Relaxed structures from a DFT study of the 180° domain wall on (21-30) in wurtzite Al0.500Sc0.500N

They can include metastable forms and reference structures, such as a clean host or a free molecule. Learned potentials proposed many of the starting structures, and made any amorphous part.

The alloy with the wall at one place (54 Al, 108 N and 54 Sc atoms), relaxed in r2SCAN+rVV10:
216
Lattice="9.7121 0 0 0 8.9321 0 0.0045 3.2169 29.9131" pbc="T T T"
N 2.646 0.265 0.136
Al 9.321 0.232 0.32
Al 4.547 0.267 0.324
N 7.372 0.097 0.493
N 9.647 2.038 0.739
Sc 2.204 2.171 0.718
Sc 7.095 2.091 0.845
N 4.881 2.176 0.771
N 2.687 5.99 1.317
Al 4.621 6.012 1.489
Sc 9.345 6.095 1.579
N 4.872 7.93 1.737
N 0.211 8.046 1.679
Sc 2.281 7.953 1.741
N 7.173 6.08 1.8
Al 6.809 7.949 1.9
Al 4.505 2.827 2.606
Sc 9.454 2.893 2.636
N 2.589 2.695 2.673
N 7.343 2.96 2.747
Sc 2.329 4.768 2.94
N 4.838 4.735 2.995
N 0.277 4.813 3.008
Al 6.807 4.739 3.119
Sc 9.48 8.674 3.609
N 7.265 8.783 3.575
Sc 4.606 8.643 3.722
N 2.447 8.618 3.797
Al 2.11 1.548 4.084
N 0.224 1.625 4.124
Al 6.889 1.684 4.099
N 5.01 1.758 4.069
Al 4.475 5.422 4.819
N 7.394 5.19 4.87
Sc 9.515 5.334 4.924
N 2.544 5.596 4.852
N 5.077 7.16 5.066
Sc 7.13 7.285 5.088
Al 2.015 7.383 5.188
N 0.007 7.394 5.277
N 2.618 2.174 5.755
Al 4.519 2.278 5.815
N 7.297 2.212 5.927
Sc 9.406 2.181 6
Sc 2.292 4.121 6.33
Al 6.853 4.056 6.29
N 4.885 4.162 6.263
N 0.233 4.091 6.512
N 2.617 7.876 6.886
Sc 4.692 7.893 6.962
Al 9.277 7.965 7.042
N 7.304 8.101 7.024
N 4.926 1.041 7.193
Sc 2.234 0.913 7.337
Al 6.859 0.997 7.342
N 0.134 9.694 7.453
N 7.432 4.572 8.051
Al 9.32 4.731 8.146
Al 4.541 4.757 8.131
N 2.675 4.661 8.257
Sc 2.134 6.601 8.43
N 9.646 6.618 8.357
Sc 7.084 6.639 8.519
N 4.912 6.575 8.584
N 7.229 1.55 9.204
Sc 4.642 1.638 9.16
N 2.496 1.762 9.245
Sc 9.432 1.62 9.289
N 5.107 3.587 9.44
Al 6.956 3.448 9.516
Al 2.037 3.574 9.62
N 0.131 3.678 9.649
Al 4.442 7.237 10.318
N 2.427 7.196 10.415
Sc 9.558 7.361 10.37
N 7.503 7.48 10.353
N 4.921 9.055 10.602
Al 6.868 9.202 10.647
Sc 2.259 9.273 10.744
N 0.154 9.347 10.895
N 7.409 3.974 11.31
N 2.496 4.228 11.335
Sc 4.606 4.215 11.323
Al 9.315 4.082 11.433
N 5.088 6.17 11.695
Al 1.987 5.97 11.824
Sc 7.14 6.048 11.793
N 9.704 5.921 11.945
N 7.262 9.83 12.532
Sc 4.762 9.842 12.577
N 2.704 9.899 12.591
Al 9.219 9.855 12.574
N 5.086 2.909 12.822
Al 6.979 2.863 12.803
N 9.638 2.804 12.879
Sc 2.096 2.87 12.858
N 2.576 6.592 13.493
Al 9.295 6.638 13.7
Sc 4.662 6.682 13.654
N 7.347 6.717 13.781
N 9.703 8.555 13.95
Sc 2.127 8.549 13.977
Al 6.934 8.556 14.072
N 5.037 8.626 14.239
Al 9.232 3.505 14.618
N 7.284 3.608 14.607
N 2.678 3.446 14.707
Sc 4.753 3.439 14.793
N 0.036 5.302 14.981
Sc 2.212 5.347 15.118
Al 6.939 5.452 15.127
N 4.974 5.442 15.302
Al 9.332 9.21 15.707
N 7.421 9.097 15.781
N 2.619 9.151 15.865
N 9.589 2.179 16.002
Al 4.548 9.169 15.974
Sc 7.163 2.132 16.206
Sc 2.165 2.18 16.184
N 4.965 2.059 16.374
N 7.136 6.111 16.925
Sc 9.667 5.961 16.994
N 2.101 5.842 17.135
Al 5.118 6.06 17.058
N 9.514 8.029 17.178
Al 7.511 7.953 17.259
Sc 2.476 7.829 17.406
N 4.691 7.862 17.426
Al 5.13 2.718 18.128
Sc 9.659 2.841 18.124
N 2.065 2.946 18.088
N 7.119 2.686 18.234
Al 2.664 4.673 18.485
N 4.696 4.698 18.458
Sc 7.271 4.738 18.545
N 9.318 4.766 18.67
N 7.147 8.617 19.041
Al 5.176 8.574 19.109
N 2.033 8.521 19.25
Sc 9.689 8.505 19.217
N 4.605 10.364 19.394
Sc 2.478 10.485 19.524
Al 7.529 10.424 19.65
N 9.458 10.518 19.768
N 2.17 5.209 20.284
Al 5.008 5.355 20.303
Al 0.239 5.283 20.363
N 6.861 5.312 20.422
N 9.373 7.053 20.677
Sc 2.62 7.234 20.681
N 4.837 7.336 20.66
Sc 7.267 7.257 20.721
Sc 4.909 11.026 21.346
N 7 10.885 21.4
N 2.197 11.218 21.449
Al 0.269 11.194 21.459
N 4.528 4.143 21.646
Sc 7.446 3.998 21.845
Al 2.608 4.08 21.768
N 9.536 4.092 21.849
N 1.998 7.881 22.484
Sc 9.665 7.881 22.532
Al 5.148 7.939 22.572
N 7.15 7.966 22.775
N 9.502 9.976 22.827
N 4.542 9.675 22.862
Sc 2.449 9.807 22.948
Al 7.553 9.884 22.898
N 2.164 4.551 23.61
Sc 4.941 4.8 23.568
Al 0.242 4.675 23.665
N 7.053 4.799 23.719
N 4.505 6.773 23.877
Sc 2.423 6.631 23.997
N 9.537 6.509 24.141
Al 7.563 6.573 24.118
N 7.16 10.643 24.621
Sc 4.98 10.498 24.71
Sc 0.074 10.511 24.812
N 2.227 10.483 24.936
N 4.462 3.49 25.05
Al 2.588 3.404 25.109
Al 7.534 3.573 25.086
N 9.448 3.599 25.155
N 6.995 7.102 25.826
Al 0.242 7.263 25.858
Sc 4.886 7.256 25.879
N 2.196 7.459 25.91
N 9.411 9.023 26.228
Sc 7.351 9.124 26.161
Al 2.678 9.261 26.319
N 4.642 9.259 26.369
N 6.984 4.193 26.777
N 2.207 3.932 26.92
Al 0.252 4.077 26.928
Sc 4.902 4.129 26.931
Al 7.552 5.933 27.185
N 9.545 5.936 27.17
Sc 2.401 6.035 27.421
N 4.471 6.057 27.523
N 6.984 9.826 28.041
N 2.294 9.837 28.108
Al 5.079 9.825 28.104
Sc 0.114 9.861 28.117
Al 2.714 11.676 28.347
Sc 7.272 11.811 28.38
N 9.425 11.91 28.376
N 4.744 11.654 28.485
N 7.108 6.507 28.994
Al 5.122 6.592 29.161
Sc 9.6 6.688 29.151
N 2.034 6.891 29.238
Al 2.76 8.581 29.485
N 4.794 8.499 29.55
Sc 7.146 8.569 29.628
N 9.22 8.633 29.61
